Relaxed point defects in Sb2Mg3 (Ia-3)

Each is one defect in a periodic cell, named by the atoms that it adds and removes. Nearby atoms may have rearranged, and its site needn't be the most stable one. Unless it was free, the lattice is the bulk crystal's, which may come from another functional.

One Mg vacancy (Mg95Sb64, charge -2), relaxed in r2SCAN:
159
Lattice="-13.3074 -13.3074 0 -13.3074 0 -13.3074 0 -13.3074 -13.3074" pbc="T T T"
Mg -15.081 -15.009 -25.136
Mg -18.48 -18.182 -24.917
Mg -21.644 -21.411 -24.846
Sb -16.837 -19.948 -23.285
Sb -16.421 -13.304 -23.295
Sb -19.95 -16.637 -23.067
Sb -13.28 -10.001 -23.054
Mg -18.493 -21.72 -21.661
Mg -21.654 -18.501 -21.732
Mg -18.236 -14.779 -21.729
Mg -21.429 -24.72 -21.646
Mg -14.727 -15.075 -21.637
Mg -11.606 -11.827 -21.529
Mg -24.797 -21.692 -21.391
Mg -18.18 -18.258 -21.413
Mg -15.046 -11.645 -21.393
Sb -19.974 -26.582 -19.969
Sb -16.632 -23.068 -19.953
Sb -19.942 -19.944 -19.952
Sb -13.293 -19.947 -19.952
Sb -23.288 -16.848 -19.968
Sb -16.646 -16.432 -19.956
Sb -13.349 -13.339 -19.961
Sb -9.952 -10.18 -19.955
Mg -18.228 -24.899 -18.494
Mg -21.751 -21.672 -18.539
Mg -15.059 -18.228 -18.474
Mg -11.535 -14.86 -18.48
Mg -18.171 -11.606 -18.497
Mg -14.773 -21.714 -18.258
Mg -21.435 -18.199 -18.256
Mg -18.482 -15.079 -18.256
Mg -14.725 -8.481 -18.289
Mg -18.272 -21.428 -18.169
Mg -24.926 -18.508 -18.201
Mg -11.607 -18.433 -18.181
Mg -14.987 -14.742 -18.206
Mg -8.491 -11.81 -18.197
Sb -19.978 -23.287 -16.852
Sb -13.307 -16.611 -16.821
Sb -23.082 -19.96 -16.64
Sb -16.418 -19.951 -16.63
Sb -10.09 -13.391 -16.595
Sb -16.852 -13.307 -16.622
Sb -3.543 -13.288 -16.645
Sb -16.386 -6.686 -16.643
Sb -13.266 -10.022 -16.526
Sb -13.306 -23.277 -16.416
Sb -6.598 -16.672 -16.427
Sb -19.969 -16.627 -16.422
Mg -15.014 -25.139 -15.073
Mg -11.603 -21.41 -15.076
Mg -18.263 -18.485 -15.078
Mg -21.662 -14.769 -15.066
Mg -8.313 -14.811 -15.07
Mg -14.956 -11.789 -15.134
Mg -11.658 -8.177 -15.137
Mg -14.766 -18.169 -15.002
Mg -25.151 -15.081 -14.999
Mg -11.751 -15.058 -15.022
Mg -11.512 -11.615 -14.986
Mg -18.477 -11.524 -15.009
Mg -5.204 -11.523 -15.008
Mg -8.142 -8.429 -15.02
Mg -14.766 -4.918 -15.014
Mg -14.958 -8.445 -14.854
Mg -15.083 -21.65 -14.767
Mg -21.753 -18.255 -14.782
Mg -8.401 -18.253 -14.782
Mg -18.201 -14.996 -14.768
Mg -4.861 -15.013 -14.785
Sb -9.975 -23.06 -13.314
Sb -19.971 -19.95 -13.316
Sb -13.31 -19.961 -13.298
Sb -16.646 -16.84 -13.299
Sb -9.957 -16.456 -13.268
Sb -23.281 -16.403 -13.292
Sb -19.972 -13.286 -13.306
Sb -13.28 -13.288 -13.336
Sb -6.614 -13.325 -13.283
Sb -0.004 -13.302 -13.308
Sb -16.615 -10.185 -13.321
Sb -3.326 -10.184 -13.304
Sb -9.998 -9.792 -13.337
Sb -13.286 -6.653 -13.313
Sb -19.941 -6.649 -13.316
Sb -16.617 -3.546 -13.314
Mg -15.051 -14.981 -11.885
Mg -8.428 -11.615 -11.874
Mg -18.155 -8.348 -11.859
Mg -11.543 -4.951 -11.854
Mg -11.523 -18.27 -11.825
Mg -21.732 -11.587 -11.814
Mg -4.892 -8.341 -11.845
Mg -11.845 -21.742 -11.586
Mg -18.513 -18.179 -11.604
Mg -8.107 -15.085 -11.599
Mg -21.453 -15.028 -11.573
Mg -11.6 -14.761 -11.571
Mg -18.232 -11.82 -11.563
Mg -14.749 -11.539 -11.639
Mg -1.462 -11.525 -11.583
Mg -11.831 -8.429 -11.631
Mg -8.382 -8.134 -11.575
Mg -14.986 -5.199 -11.552
Mg -15.009 -18.476 -11.534
Mg -4.946 -11.842 -11.522
Mg -11.605 -1.443 -11.509
Sb -13.3 -16.616 -10.207
Sb -19.92 -9.961 -10.225
Sb -6.668 -9.969 -10.209
Sb -13.304 -3.337 -10.215
Sb -10.188 -19.968 -9.976
Sb -23.1 -13.256 -9.954
Sb -16.412 -13.308 -9.998
Sb -9.761 -13.308 -9.981
Sb -10.187 -6.644 -9.989
Sb -3.544 -6.639 -9.982
Sb -13.306 -9.97 -9.769
Sb -6.661 -3.305 -9.765
Mg -1.689 -8.141 -8.452
Mg -11.841 -18.191 -8.37
Mg -14.782 -15.078 -8.368
Mg -18.275 -14.737 -8.42
Mg -11.604 -11.837 -8.431
Mg -8.114 -11.535 -8.362
Mg -5.199 -8.413 -8.365
Mg -15.002 -8.107 -8.415
Mg -8.374 -5.15 -8.416
Mg -11.835 -4.858 -8.357
Mg -8.418 -15.01 -8.123
Mg -15.084 -11.601 -8.132
Mg -11.533 -8.34 -8.128
Mg -4.891 -4.933 -8.129
Mg -8.438 -1.651 -8.119
Sb -13.316 -19.946 -6.688
Sb -16.64 -16.409 -6.658
Sb -13.308 -13.305 -6.656
Sb -6.651 -13.306 -6.655
Sb -9.977 -10.187 -6.653
Sb -3.346 -9.763 -6.685
Sb -6.659 -6.634 -6.661
Sb -9.996 -3.494 -6.654
Mg -11.538 -15.013 -5.185
Mg -8.417 -8.339 -5.192
Mg -1.78 -4.968 -5.199
Mg -11.842 -11.531 -4.952
Mg -8.128 -4.848 -4.968
Mg -5.212 -1.743 -4.97
Mg -15.017 -14.774 -4.882
Mg -8.346 -11.834 -4.883
Mg -4.932 -8.109 -4.904
Sb -6.645 -9.966 -3.551
Sb -13.312 -16.634 -3.54
Sb -10.195 -13.301 -3.325
Sb -9.766 -6.637 -3.338
Mg -4.91 -5.216 -1.791
Mg -8.114 -8.411 -1.71
Mg -11.536 -11.6 -1.459
